Relaxed point defects in CNS2F5 (P-1)

Each is one defect in a periodic cell, named by the atoms that it adds and removes. Nearby atoms may have rearranged, and its site needn't be the most stable one. Unless it was free, the lattice is the bulk crystal's, which may come from another functional.

S in place of one N atom (C8F40N7S17, charge +1), loosely relaxed in r2SCAN+rVV10:
72
Lattice="0.168 -6.2204 -7.6656 -0.0569 8.199 -7.6319 9.5173 -7.0473 0.0457" pbc="T T T"
F 1.238 1.327 -14.684
F 3.225 0.299 -14.489
C 5.465 -1.818 -13.633
S 1.951 0.457 -13.563
F 7.461 -5.335 -12.97
S 4.792 -3.07 -13.049
F 2.588 1.808 -12.99
F 0.699 0.709 -12.59
S 9.358 -2.892 -12.453
F 2.693 -0.332 -12.388
F 2.292 -3.859 -10.64
F 2.174 3.447 -10.553
F 7.009 -3.728 -10.473
F 4.342 -4.803 -10.433
F 4.164 2.394 -10.361
F 8.968 -4.812 -10.233
S 9.614 -8.091 -9.997
F 2.269 1.308 -9.951
F 7.045 -5.865 -9.867
S 4.918 -1.034 -9.896
S 0.059 6.095 -9.858
S 3.072 -4.641 -9.479
C 8.947 -9.358 -9.428
C 4.211 -2.284 -9.357
S 2.928 2.647 -9.378
S 7.704 -4.546 -9.28
C 8.904 -2.209 -9.209
N 8.465 -10.304 -8.821
N 3.637 -3.217 -8.797
N 3.582 4.039 -8.731
F 1.762 -4.565 -8.571
N 8.393 -3.152 -8.636
F 3.793 -5.487 -8.354
F 6.425 -4.335 -8.38
F 1.651 2.813 -8.446
F 3.633 1.771 -8.26
F 8.381 -5.413 -8.149
F 6.039 -6.806 -7.024
S 1.352 -2.294 -6.985
F 1.222 0.392 -6.961
F 5.94 0.433 -7.008
F 8.007 -7.877 -6.822
F 7.904 -0.634 -6.801
F 3.265 -0.508 -6.771
N 6.05 -9.073 -6.577
N 5.942 -1.827 -6.539
N 1.129 5.282 -6.546
C 5.434 -2.786 -5.969
C 0.574 4.35 -5.978
S 6.713 -7.695 -5.906
C 0.595 -3.16 -5.874
S 6.625 -0.448 -5.884
S 1.974 -0.449 -5.842
S 4.769 -4.057 -5.416
S 9.364 -3.934 -5.379
F 7.385 -6.378 -5.31
F 2.483 0.848 -5.166
F 0.657 -0.446 -4.955
F 5.469 -7.441 -4.938
F 5.377 -0.174 -4.914
F 2.71 -1.345 -4.754
F 7.444 -8.522 -4.73
F 7.345 -1.254 -4.706
F 6.92 -4.804 -2.95
F 8.927 -5.797 -2.685
F 2.335 0.217 -2.416
S 4.942 -2.024 -2.26
F 7.052 -6.91 -2.24
S 7.664 -5.53 -1.738
C 4.207 -3.243 -1.682
F 6.385 -5.337 -0.824
F 8.387 -6.314 -0.561

S in place of one N atom (C8F40N7S17, charge -1), loosely relaxed in r2SCAN+rVV10:
72
Lattice="0.168 -6.2204 -7.6656 -0.0569 8.199 -7.6319 9.5173 -7.0473 0.0457" pbc="T T T"
F 1.095 1.337 -14.511
C 5.367 -1.733 -13.632
S 1.92 0.405 -13.526
S 4.716 -3.02 -13.096
S 8.222 -2.938 -13.113
F 7.718 -5.671 -12.962
F 2.558 1.72 -12.886
F 2.789 -0.445 -12.471
F 0.748 0.517 -12.439
F 2.44 -3.754 -10.745
F 6.949 -3.717 -10.483
F 2.204 3.479 -10.519
F 8.943 -4.789 -10.4
F 4.187 2.409 -10.375
F 4.399 -4.799 -10.325
F 2.287 1.338 -9.932
F 7.067 -5.828 -9.813
S 4.961 -0.966 -9.847
S 0.411 -1.098 -9.647
S 3.053 -4.544 -9.496
C 8.988 -2.147 -9.462
S 2.965 2.667 -9.361
S 7.784 -4.475 -9.343
C 4.219 -2.205 -9.317
C 9.129 -9.384 -9.168
N 3.64 -3.144 -8.787
N 8.515 -3.073 -8.81
N 8.512 -10.32 -8.673
F 1.684 -4.366 -8.718
N 3.672 4.042 -8.723
F 1.712 2.853 -8.413
F 3.641 -5.388 -8.282
F 6.577 -4.243 -8.329
F 3.685 1.785 -8.272
F 8.549 -5.314 -8.245
F 6.094 -6.746 -7.13
F 1.074 0.535 -7.076
F 3.224 -0.597 -7.028
F 3.189 -7.818 -6.924
F 7.854 -0.973 -6.871
F 6.07 0.384 -6.946
F 7.974 -7.91 -6.732
N 5.917 -8.964 -6.563
N 1.114 5.266 -6.574
N 5.748 -1.862 -6.524
C 0.652 4.281 -5.997
S 6.654 -7.605 -5.92
C 5.39 -2.881 -5.949
S 6.653 -0.627 -5.878
S 1.931 -0.399 -5.902
S 1.775 -3.562 -5.846
C 0.271 -3.836 -5.7
F 2.639 0.983 -5.494
F 7.346 -6.284 -5.36
S 0.079 2.981 -5.429
S 4.924 -4.212 -5.343
F 5.352 -7.229 -5.057
F 7.317 -1.579 -4.755
F 5.516 -0.206 -4.848
F 7.235 -8.382 -4.654
F 0.718 0.029 -4.696
F 2.945 -1.11 -4.646
F 8.877 -5.608 -2.775
F 6.903 -4.513 -2.842
S 0.163 -2.071 -2.552
F 6.974 -6.696 -2.43
F 2.308 0.336 -2.436
S 4.7 -1.883 -2.312
S 7.665 -5.421 -1.756
C 4.143 -3.172 -1.693
F 6.409 -5.32 -0.79
F 8.376 -6.402 -0.733

S in place of one F atom (C8F39N8S17, charge +1), loosely relaxed in r2SCAN+rVV10:
72
Lattice="0.168 -6.2204 -7.6656 -0.0569 8.199 -7.6319 9.5173 -7.0473 0.0457" pbc="T T T"
F 1.12 1.324 -14.58
F 3.063 0.2 -14.526
C 5.187 -1.918 -13.514
S 1.855 0.404 -13.523
F 7.336 -5.3 -13.032
S 4.543 -3.226 -13.027
F 2.589 1.703 -12.966
S 9.368 -3.114 -12.84
F 0.679 0.669 -12.474
F 2.632 -0.454 -12.411
F 7.062 -3.595 -10.688
F 2.379 3.675 -10.697
F 4.204 -4.847 -10.451
F 2.185 -3.825 -10.531
F 4.291 2.519 -10.389
F 8.965 -4.753 -10.263
F 6.98 -5.732 -10.099
F 2.312 1.531 -10.143
S 4.817 -1.043 -9.865
S 0.06 6.163 -9.818
S 2.999 2.829 -9.49
S 3.005 -4.664 -9.416
S 7.627 -4.427 -9.444
C 4.166 -2.322 -9.308
C 8.852 -2.135 -9.245
S 1.137 -0.87 -9.169
N 8.858 -10.1 -9.081
C 9.562 -9.175 -9.043
N 3.698 4.152 -8.765
F 6.269 -4.202 -8.663
N 3.646 -3.277 -8.745
N 8.299 -3.088 -8.709
F 1.67 3.043 -8.647
F 3.758 -5.556 -8.353
F 1.752 -4.555 -8.437
F 3.577 1.884 -8.351
F 8.142 -5.342 -8.248
S 0.839 0.196 -7.489
F 5.823 0.405 -7.055
F 6.036 -6.882 -6.868
F 7.854 -0.525 -6.902
F 3.274 -0.936 -6.83
F 7.829 -8.235 -6.684
N 6.002 -1.862 -6.615
N 1.487 -2.357 -6.475
N 0.925 5.275 -6.488
N 5.712 -9.114 -6.409
C 5.505 -2.821 -6.035
S 6.586 -0.447 -5.951
C 0.503 4.265 -5.953
C 0.782 -3.163 -5.871
S 1.957 -0.838 -5.924
S 6.581 -7.863 -5.753
S 4.858 -4.093 -5.459
F 2.435 0.641 -5.455
S 9.415 -4.103 -5.377
F 7.443 -6.64 -5.179
F 0.657 -0.634 -4.961
F 5.344 -0.273 -4.959
F 5.397 -7.42 -4.777
F 7.389 -1.221 -4.797
F 2.763 -1.428 -4.688
F 7.204 -8.761 -4.578
F 7.074 -4.556 -2.916
F 8.894 -5.809 -2.666
F 2.184 0.234 -2.355
S 5.012 -1.853 -2.243
F 6.897 -6.601 -2.014
S 7.737 -5.327 -1.72
C 4.294 -3.094 -1.688
F 6.648 -4.751 -0.752
F 8.451 -6.024 -0.515

S in place of one F atom (C8F39N8S17, charge +3), loosely relaxed in r2SCAN+rVV10:
72
Lattice="0.168 -6.2204 -7.6656 -0.0569 8.199 -7.6319 9.5173 -7.0473 0.0457" pbc="T T T"
F 1.295 1 -14.976
C 5.294 -1.755 -13.791
S 2.047 0.474 -13.708
S 4.339 -2.989 -13.521
F 7.514 -5.377 -12.894
F 0.741 0.61 -12.853
F 2.778 -0.179 -12.471
F 2.058 2.179 -10.805
F 2.319 -3.634 -10.533
F 4.267 -4.776 -10.441
F 4.234 1.931 -10.4
F 9.016 -5.091 -10.264
F 7.216 -3.77 -10.343
S 5.524 -1.261 -9.951
S 9.331 -0.8 -9.969
S 9.358 -8.109 -9.87
F 2.613 0.213 -9.87
F 7.037 -5.832 -9.533
S 2.979 1.678 -9.509
S 3.082 -4.48 -9.407
C 4.577 -2.33 -9.359
C 9.064 -2.189 -9.365
C 8.84 -9.4 -9.194
S 7.953 -4.586 -9.197
N 8.961 -3.259 -8.769
N 3.82 -3.101 -8.788
N 2.641 4.664 -8.815
N 8.443 -10.39 -8.609
F 1.869 -4.269 -8.416
F 6.234 2.848 -8.369
F 3.814 -5.387 -8.323
F 3.985 1.096 -8.345
F 8.675 -5.433 -8.073
F 6.872 -4.098 -8.146
S 2.145 3.851 -7.63
F 5.89 -6.887 -7.101
F 1.317 0.423 -7.122
F 3.395 -7.993 -6.955
F 6.064 0.449 -6.994
F 7.936 -7.737 -6.881
F 3.12 -0.849 -6.686
F 7.914 -0.781 -6.648
N 6.137 -9.108 -6.472
N 1.008 -1.791 -6.53
N 5.842 -1.781 -6.462
N 1.298 4.945 -6.53
C 0.641 -2.816 -5.97
S 6.701 -7.566 -5.932
C 5.278 -2.71 -5.912
S 1.808 -0.47 -5.895
S 6.6 -0.433 -5.813
F 2.604 -6.316 -5.72
C 0.525 4.276 -5.748
F 7.241 -6.17 -5.459
S 9.615 -11.194 -5.371
S 4.521 -3.932 -5.341
F 2.567 0.827 -5.331
F 0.527 -0.007 -5.056
F 5.447 -7.399 -4.975
F 5.326 -0.049 -4.927
F 7.488 -8.289 -4.768
S 9.211 -3.587 -4.756
F 2.346 -1.272 -4.615
F 7.186 -1.268 -4.562
F 6.875 -4.685 -2.805
F 8.85 -5.758 -2.598
S 4.459 -1.925 -2.562
F 6.932 -6.838 -2.264
F 2.181 0.432 -2.288
C 3.498 -2.782 -1.765
S 7.586 -5.536 -1.634
F 8.259 -6.434 -0.53

S in place of one F atom (C8F39N8S17, charge -1), loosely relaxed in r2SCAN+rVV10:
72
Lattice="0.168 -6.2204 -7.6656 -0.0569 8.199 -7.6319 9.5173 -7.0473 0.0457" pbc="T T T"
F 1.182 1.252 -14.699
C 5.293 -1.886 -13.606
S 1.926 0.419 -13.569
S 4.582 -3.155 -13.099
S 9.327 -3.069 -13
F 2.487 1.803 -12.994
F 7.456 -5.412 -12.949
F 0.665 0.605 -12.593
F 2.718 -0.316 -12.375
F 2.353 3.688 -10.753
F 6.997 -3.556 -10.623
F 2.236 -3.824 -10.522
F 4.237 2.494 -10.477
F 4.259 -4.795 -10.324
F 8.94 -4.675 -10.32
F 2.248 1.547 -10.169
F 6.992 -5.7 -10.063
S 0.104 6.141 -9.909
S 4.771 -0.941 -9.838
S 0.322 -1.144 -9.698
S 2.97 2.825 -9.55
S 7.649 -4.393 -9.42
S 3.006 -4.589 -9.349
C 4.113 -2.212 -9.27
C 8.888 -2.116 -9.273
C 9.084 -9.45 -9.201
N 3.703 4.153 -8.852
N 3.612 -3.172 -8.704
N 8.312 -3.04 -8.703
F 1.661 3.087 -8.697
N 8.503 -10.384 -8.634
F 6.319 -4.204 -8.571
F 1.728 -4.469 -8.42
F 3.562 1.898 -8.426
F 8.239 -5.309 -8.274
F 3.75 -5.428 -8.224
S 1.026 0.499 -7.16
F 5.985 -6.863 -6.968
F 5.95 0.35 -6.994
F 3.283 -7.858 -6.852
F 7.889 -8.034 -6.77
F 7.938 -0.674 -6.793
F 3.324 -0.863 -6.675
N 1.212 5.211 -6.566
N 5.88 -9.124 -6.515
N 6.02 -1.92 -6.547
N 1.355 -2.131 -6.437
C 5.464 -2.856 -5.987
C 0.709 -3.019 -5.923
S 6.649 -0.529 -5.877
C 0.721 4.274 -5.925
S 6.633 -7.788 -5.85
S 1.954 -0.64 -5.803
S 4.757 -4.103 -5.434
F 7.359 -6.495 -5.267
S 0.143 2.991 -5.318
F 2.689 0.628 -5.049
F 5.395 -7.466 -4.88
F 5.405 -0.299 -4.905
F 7.313 -8.636 -4.675
F 7.398 -1.335 -4.707
F 0.735 -0.526 -4.676
F 2.723 -1.539 -4.633
F 6.969 -4.624 -2.886
F 8.94 -5.73 -2.692
F 7.009 -6.788 -2.397
S 5.025 -1.834 -2.266
F 2.245 0.265 -2.244
C 4.305 -3.089 -1.752
S 7.676 -5.495 -1.727
F 6.369 -5.369 -0.826
F 8.328 -6.46 -0.645

S in place of one F atom (C8F39N8S17, charge +2, atomic moments summing to 0.7 μB), loosely relaxed in r2SCAN+rVV10:
72
Lattice="0.168 -6.2204 -7.6656 -0.0569 8.199 -7.6319 9.5173 -7.0473 0.0457" pbc="T T T"
F 1.333 0.978 -14.964
C 5.475 -1.78 -13.672
S 2.071 0.429 -13.693
S 4.622 -3.019 -13.255
F 7.503 -5.415 -12.901
F 0.756 0.586 -12.846
F 2.78 -0.216 -12.435
F 2.042 2.198 -10.794
F 2.274 -3.626 -10.534
F 4.226 -4.768 -10.449
F 7.136 -3.792 -10.424
F 4.233 1.939 -10.418
F 8.973 -5.076 -10.289
S 5.462 -1.248 -9.956
S 9.331 -0.776 -9.998
S 9.357 -8.093 -9.85
F 2.59 0.239 -9.841
F 7.007 -5.846 -9.577
S 2.986 1.704 -9.515
S 3.045 -4.47 -9.405
C 4.522 -2.32 -9.368
C 8.989 -2.159 -9.418
C 8.85 -9.391 -9.189
S 7.882 -4.559 -9.248
N 2.604 4.7 -8.874
N 8.84 -3.226 -8.831
N 3.783 -3.107 -8.788
N 8.462 -10.386 -8.603
F 1.83 -4.264 -8.411
F 3.778 -5.389 -8.329
F 3.99 1.145 -8.338
F 6.249 2.861 -8.343
F 6.764 -4.095 -8.223
F 8.607 -5.383 -8.103
S 2.21 3.845 -7.641
F 5.916 -6.889 -7.104
F 1.319 0.409 -7.144
F 6.069 0.393 -7.006
F 3.436 -8.037 -6.91
F 7.992 -7.68 -6.854
F 3.133 -0.851 -6.709
F 7.924 -0.82 -6.63
N 6.241 -9.105 -6.485
N 1.023 -1.794 -6.525
N 5.853 -1.83 -6.454
N 1.332 4.943 -6.544
C 0.641 -2.814 -5.964
S 6.726 -7.574 -5.929
C 5.286 -2.76 -5.899
S 1.824 -0.471 -5.91
S 6.593 -0.481 -5.812
C 0.525 4.275 -5.806
F 2.621 -6.357 -5.686
S 9.6 -11.189 -5.37
F 7.213 -6.15 -5.437
F 2.586 0.835 -5.372
S 4.544 -3.994 -5.344
F 0.549 0.005 -5.066
F 5.451 -7.43 -4.979
S 9.164 -3.622 -4.883
F 5.311 -0.085 -4.94
F 7.527 -8.245 -4.733
F 2.374 -1.254 -4.625
F 7.176 -1.298 -4.545
F 6.869 -4.66 -2.785
F 8.839 -5.749 -2.607
S 4.498 -1.836 -2.463
F 6.919 -6.818 -2.251
F 2.14 0.441 -2.29
C 3.501 -2.741 -1.745
S 7.589 -5.521 -1.626
F 8.267 -6.432 -0.534

F in place of one C atom (C7F41N8S16, charge +1), loosely relaxed in r2SCAN+rVV10:
72
Lattice="0.168 -6.2204 -7.6656 -0.0569 8.199 -7.6319 9.5173 -7.0473 0.0457" pbc="T T T"
F 3.081 0.329 -14.488
F 1.122 1.426 -14.456
C 5.381 -1.82 -13.679
S 1.881 0.451 -13.456
F 7.438 -5.365 -13.035
S 4.839 -3.112 -13.047
F 2.599 1.721 -12.824
F 2.683 -0.465 -12.413
F 0.71 0.629 -12.39
S 9.273 -1.962 -11.133
F 2.222 -3.746 -10.571
F 2.257 3.366 -10.564
F 7.004 -3.843 -10.537
F 8.975 -4.962 -10.353
F 4.22 -4.801 -10.405
F 4.226 2.291 -10.35
S 5.064 -1.119 -9.955
F 7.053 -5.97 -9.871
F 2.314 1.244 -9.891
C 9.025 -2.407 -9.496
S 2.997 -4.56 -9.41
C 4.282 -2.295 -9.353
S 2.992 2.601 -9.374
S 0.449 6.062 -9.384
S 7.762 -4.627 -9.349
N 8.395 -10.261 -9.094
C 9.284 -9.512 -8.932
N 3.64 -3.161 -8.763
N 3.693 3.987 -8.765
N 8.506 -3.249 -8.708
S 0.768 -1.221 -8.672
F 1.711 -4.395 -8.47
F 6.504 -4.398 -8.401
F 1.729 2.822 -8.441
F 3.692 -5.435 -8.302
F 8.468 -5.512 -8.223
F 3.695 1.749 -8.232
F 7.745 -7.794 -7.075
F 5.745 -6.777 -7.103
N 1.318 -1.895 -7.049
F 5.871 0.408 -7.037
F 1.368 0.648 -6.985
F 3.229 -0.601 -6.912
F 7.854 -0.634 -6.905
N 5.853 -9.044 -6.664
N 5.93 -1.859 -6.583
N 0.969 5.345 -6.509
F 0.196 -2.431 -6.413
S 6.529 -7.646 -6.049
C 5.403 -2.803 -6.008
S 1.939 -0.476 -6.002
S 6.609 -0.475 -5.937
C 0.492 4.366 -5.949
F 7.22 -6.306 -5.514
S 4.702 -4.052 -5.442
S 9.363 -3.957 -5.331
F 0.605 -0.374 -5.158
F 2.62 0.627 -5.137
F 5.367 -7.421 -4.977
F 2.467 -1.604 -5.033
F 7.377 -8.442 -4.942
F 5.379 -0.234 -4.932
F 7.375 -1.287 -4.79
F 6.92 -4.992 -3.072
F 8.939 -5.861 -2.763
S 4.773 -1.956 -2.349
F 2.158 0.331 -2.326
F 7.134 -7.069 -2.239
S 7.662 -5.659 -1.862
C 4.177 -3.237 -1.74
F 6.423 -5.391 -0.944
F 8.45 -6.211 -0.624

F in place of one C atom (C7F41N8S16, charge -1), loosely relaxed in r2SCAN+rVV10:
72
Lattice="0.168 -6.2204 -7.6656 -0.0569 8.199 -7.6319 9.5173 -7.0473 0.0457" pbc="T T T"
F 1.166 1.262 -14.667
F 3.174 0.267 -14.524
C 5.395 -1.839 -13.6
S 1.911 0.404 -13.568
S 4.753 -3.114 -13.028
F 2.55 1.749 -12.998
F 7.493 -5.351 -12.916
F 0.69 0.614 -12.56
F 2.703 -0.392 -12.417
F 2.204 3.418 -10.577
F 2.249 -3.78 -10.53
F 6.962 -3.736 -10.475
F 4.22 -4.869 -10.368
F 4.213 2.417 -10.379
S 9.475 -1.291 -10.301
F 8.996 -4.726 -10.19
F 2.339 1.288 -9.963
F 7.114 -5.876 -9.864
S 0.194 -1.081 -9.837
S 4.9 -1.029 -9.849
S 2.989 -4.605 -9.371
S 2.959 2.648 -9.402
C 4.211 -2.285 -9.287
C 8.829 -2.229 -9.268
C 9.05 -9.401 -9.239
S 7.698 -4.509 -9.25
N 3.595 4.058 -8.759
N 8.541 -10.364 -8.682
N 3.691 -3.237 -8.722
N 8.276 -3.068 -8.529
F 1.686 2.797 -8.47
F 1.734 -4.424 -8.427
F 6.358 -4.405 -8.379
F 3.697 -5.502 -8.27
F 3.69 1.804 -8.28
F 8.381 -5.384 -8.098
F 1.226 0.357 -7.155
F 5.979 -6.813 -7.028
F 5.973 0.462 -6.961
F 7.918 -7.915 -6.775
N 1.282 -1.807 -6.815
F 7.906 -0.653 -6.75
F 3.329 -0.498 -6.848
N 5.926 -9.068 -6.544
N 5.916 -1.795 -6.495
N 1.108 5.218 -6.547
S 1.929 -0.537 -6.001
C 0.573 4.286 -5.958
S 6.635 -7.699 -5.886
C 5.427 -2.768 -5.941
F 1.431 -3.195 -5.758
S 6.629 -0.437 -5.837
S 4.78 -4.052 -5.396
F 2.484 0.857 -5.373
S 9.512 -11.063 -5.272
F 7.307 -6.372 -5.302
S 9.413 -4.004 -5.317
F 0.664 -0.277 -4.989
F 5.364 -7.396 -4.947
F 5.387 -0.146 -4.871
F 2.687 -1.311 -4.821
F 7.304 -8.506 -4.687
F 7.332 -1.272 -4.659
F 6.952 -4.672 -2.845
F 8.923 -5.762 -2.675
F 7.009 -6.821 -2.287
S 4.868 -1.944 -2.263
F 2.143 0.294 -2.285
S 7.693 -5.506 -1.684
C 4.18 -3.198 -1.7
F 6.417 -5.333 -0.753
F 8.38 -6.416 -0.594

F in place of one N atom (C8F41N7S16, charge +2), loosely relaxed in r2SCAN+rVV10:
72
Lattice="0.168 -6.2204 -7.6656 -0.0569 8.199 -7.6319 9.5173 -7.0473 0.0457" pbc="T T T"
F 1.224 1.276 -14.659
C 5.686 -1.733 -13.661
S 2.004 0.428 -13.564
S 8.612 -3.244 -12.966
S 5.156 -3.036 -13.03
F 2.578 1.792 -12.975
F 7.555 -5.669 -12.879
F 0.757 0.589 -12.569
F 2.801 -0.353 -12.425
F 2.277 -3.752 -10.58
F 2.091 3.253 -10.587
F 7.012 -3.72 -10.547
F 8.977 -4.818 -10.376
F 4.301 -4.738 -10.384
F 4.16 2.413 -10.305
F 7.063 -5.857 -9.933
S 0.184 -1.088 -9.88
S 5.017 -0.992 -9.903
F 2.379 1.164 -9.865
S 0.086 6.123 -9.937
S 3.052 -4.516 -9.401
S 7.754 -4.54 -9.368
S 2.884 2.584 -9.37
C 4.255 -2.199 -9.34
C 8.953 -2.202 -9.323
C 9.038 -9.384 -9.239
N 3.653 -3.099 -8.757
N 3.392 4.095 -8.79
N 8.467 -3.164 -8.746
N 8.551 -10.346 -8.64
F 1.766 -4.39 -8.47
F 1.588 2.696 -8.467
F 6.502 -4.325 -8.43
F 3.782 -5.362 -8.281
F 8.463 -5.42 -8.266
F 3.656 1.865 -8.179
F 6.209 -6.704 -7.089
F 3.321 -7.853 -6.882
F 6.005 0.346 -6.941
F 1.326 0.447 -6.88
F 8.173 -7.77 -6.759
F 7.826 -0.954 -6.787
F 3.123 -0.84 -6.656
N 6.178 -8.952 -6.616
F 0.93 -2.769 -6.632
N 5.713 -1.916 -6.575
N 1.238 5.223 -6.568
C 9.593 -10.564 -6.084
C 5.294 -2.922 -6.006
C 0.653 4.311 -6.005
S 6.82 -7.562 -5.922
S 6.57 -0.666 -5.867
S 2.082 -0.182 -5.652
S 4.705 -4.211 -5.416
S 9.393 -3.944 -5.396
F 7.455 -6.237 -5.316
F 2.908 1.022 -5.277
F 5.535 -7.312 -5.022
F 5.352 -0.28 -4.886
F 0.828 0.156 -4.751
F 7.497 -8.375 -4.705
F 7.183 -1.59 -4.72
F 2.612 -1.17 -4.517
F 6.956 -4.577 -2.834
F 8.9 -5.716 -2.671
S 4.646 -1.943 -2.395
F 6.957 -6.744 -2.338
F 2.266 0.338 -2.3
C 3.975 -3.188 -1.767
S 7.649 -5.468 -1.705
F 6.379 -5.281 -0.769
F 8.313 -6.412 -0.61

F in place of one N atom (C8F41N7S16, charge -4), loosely relaxed in r2SCAN+rVV10:
72
Lattice="0.168 -6.2204 -7.6656 -0.0569 8.199 -7.6319 9.5173 -7.0473 0.0457" pbc="T T T"
F 1.163 1.215 -14.679
F 3.183 0.246 -14.564
C 5.4 -1.852 -13.74
S 1.92 0.337 -13.598
F 8.003 -4.716 -13.137
S 4.748 -3.055 -12.968
F 2.552 1.688 -13.016
S 0.116 3.718 -12.858
F 0.705 0.531 -12.577
F 2.733 -0.447 -12.453
F 2.244 3.405 -10.609
F 7.086 -3.611 -10.535
F 4.147 -4.657 -10.378
F 4.156 2.23 -10.372
F 8.919 -4.918 -10.246
F 2.093 -3.726 -10.204
S 9.191 -8.168 -9.968
S 4.858 -0.994 -9.887
F 2.192 1.293 -9.924
F 6.896 -5.657 -9.686
C 9.175 -2.112 -9.401
S 2.945 2.611 -9.397
C 8.75 -9.481 -9.32
S 7.754 -4.367 -9.306
S 3.062 -4.535 -9.209
C 4.212 -2.205 -9.204
N 8.631 -3.044 -8.837
N 3.703 3.967 -8.808
N 8.412 -10.502 -8.72
N 3.72 -3.14 -8.584
F 1.68 2.905 -8.488
F 6.541 -3.905 -8.375
F 6.274 2.637 -8.416
F 3.986 -5.424 -8.269
F 3.583 1.734 -8.259
F 8.364 -5.184 -8.102
F 1.94 -4.509 -8.093
F 7.842 -7.577 -7.251
F 7.714 -0.996 -7.195
F 2.955 -0.831 -7.045
F 5.777 -6.758 -6.916
F 0.565 -2.539 -6.935
F 5.833 0.469 -6.909
F 1.15 0.792 -6.915
N 5.948 -9.167 -6.759
N 1.155 5.161 -6.591
N 5.627 -1.78 -6.317
S 6.758 -7.571 -5.954
C 0.57 4.264 -5.978
C 5.234 -2.799 -5.812
S 6.624 -0.489 -5.827
S 1.865 -0.331 -5.792
C 0.149 -3.001 -5.735
F 7.372 -6.053 -5.467
F 2.921 0.821 -5.501
S 4.65 -4.157 -5.326
S 9.392 -3.994 -5.318
F 8.976 -9.027 -5.101
F 5.44 -7.419 -4.757
F 2.764 -1.274 -4.596
F 5.432 -0.036 -4.631
F 0.952 0.413 -4.485
F 7.403 -1.847 -4.435
F 6.796 -4.85 -2.873
F 8.823 -5.834 -2.746
S 4.866 -2.012 -2.385
F 6.979 -7.002 -2.349
S 0.477 -2.036 -2.348
F 2.25 0.335 -2.089
C 4.229 -3.262 -1.766
S 7.597 -5.657 -1.729
F 8.344 -6.549 -0.667

F in place of one N atom (C8F41N7S16, charge +1, atomic moments summing to 0.8 μB), loosely relaxed in r2SCAN+rVV10:
72
Lattice="0.168 -6.2204 -7.6656 -0.0569 8.199 -7.6319 9.5173 -7.0473 0.0457" pbc="T T T"
F 1.117 1.309 -14.634
C 5.581 -1.725 -13.634
S 1.942 0.46 -13.568
S 8.45 -3.228 -13.07
S 5.035 -3.037 -13.037
F 2.485 1.843 -12.971
F 7.483 -5.665 -12.806
F 0.711 0.579 -12.539
F 2.793 -0.298 -12.446
F 2.288 -3.812 -10.582
F 7.052 -3.654 -10.567
F 2.248 3.477 -10.546
F 4.351 -4.725 -10.423
F 9.025 -4.746 -10.382
F 4.217 2.391 -10.328
F 2.299 1.333 -9.968
S 0.181 6.127 -10.008
F 7.11 -5.791 -9.947
S 4.921 -0.983 -9.87
S 0.216 -1.121 -9.816
S 3.098 -4.586 -9.436
S 7.797 -4.471 -9.38
C 9.013 -2.156 -9.353
S 2.963 2.655 -9.366
C 4.21 -2.226 -9.316
C 9.093 -9.431 -9.188
N 3.645 -3.16 -8.754
N 8.494 -3.092 -8.757
N 3.641 4.026 -8.693
N 8.619 -10.407 -8.597
F 1.807 -4.533 -8.498
F 6.534 -4.261 -8.452
F 1.674 2.837 -8.462
F 3.86 -5.429 -8.336
F 8.496 -5.345 -8.267
F 3.639 1.758 -8.245
F 6.167 -6.686 -7.037
F 3.249 -7.756 -6.906
F 3.081 -0.666 -6.899
F 5.985 0.3 -6.908
F 1.197 0.614 -6.943
F 8.099 -7.81 -6.755
F 7.837 -0.935 -6.703
N 6.075 -8.938 -6.576
F 0.913 -2.868 -6.649
N 1.219 5.258 -6.573
N 5.78 -1.974 -6.545
C 9.481 -10.611 -6.197
C 5.227 -2.908 -5.97
C 0.644 4.344 -5.991
S 6.773 -7.572 -5.886
S 6.548 -0.699 -5.812
S 1.945 -0.265 -5.82
S 4.51 -4.129 -5.38
F 7.455 -6.272 -5.282
S 9.431 -3.914 -5.349
F 2.769 0.941 -5.319
F 5.504 -7.296 -4.968
F 5.306 -0.341 -4.866
F 0.749 0.037 -4.767
F 7.449 -8.418 -4.691
F 2.631 -1.264 -4.738
F 7.175 -1.597 -4.644
F 6.983 -4.604 -2.76
F 8.934 -5.733 -2.674
F 2.364 0.271 -2.371
F 7.003 -6.785 -2.334
S 4.887 -1.965 -2.21
S 7.706 -5.526 -1.68
C 4.211 -3.22 -1.637
F 6.463 -5.37 -0.702
F 8.399 -6.491 -0.623
